Relaxed crystal structures

AgIn2Te4 (R-3m), no spin, relaxed in r2SCAN+rVV10:
{"group": "R-3m", "cell": {"a": 4.239, "c": 38.199}, "sites": [["Ag", "3a", 0, 0, 0], ["In", "6c", 0, 0, 0.4252], ["Te", "6c", 0, 0, 0.1332], ["Te", "6c", 0, 0, 0.29]]}

CdIn2Te4 (R-3m), no spin, relaxed in r2SCAN+rVV10:
{"group": "R-3m", "cell": {"a": 4.27, "c": 39.733}, "sites": [["Cd", "3a", 0, 0, 0], ["In", "6c", 0, 0, 0.4264], ["Te", "6c", 0, 0, 0.1306], ["Te", "6c", 0, 0, 0.2895]]}

CaIn2Te4 (R-3m), no spin, relaxed in r2SCAN+rVV10:
{"group": "R-3m", "cell": {"a": 4.307, "c": 41.651}, "sites": [["Ca", "3a", 0, 0, 0], ["In", "6c", 0, 0, 0.427], ["Te", "6c", 0, 0, 0.1286], ["Te", "6c", 0, 0, 0.2869]]}
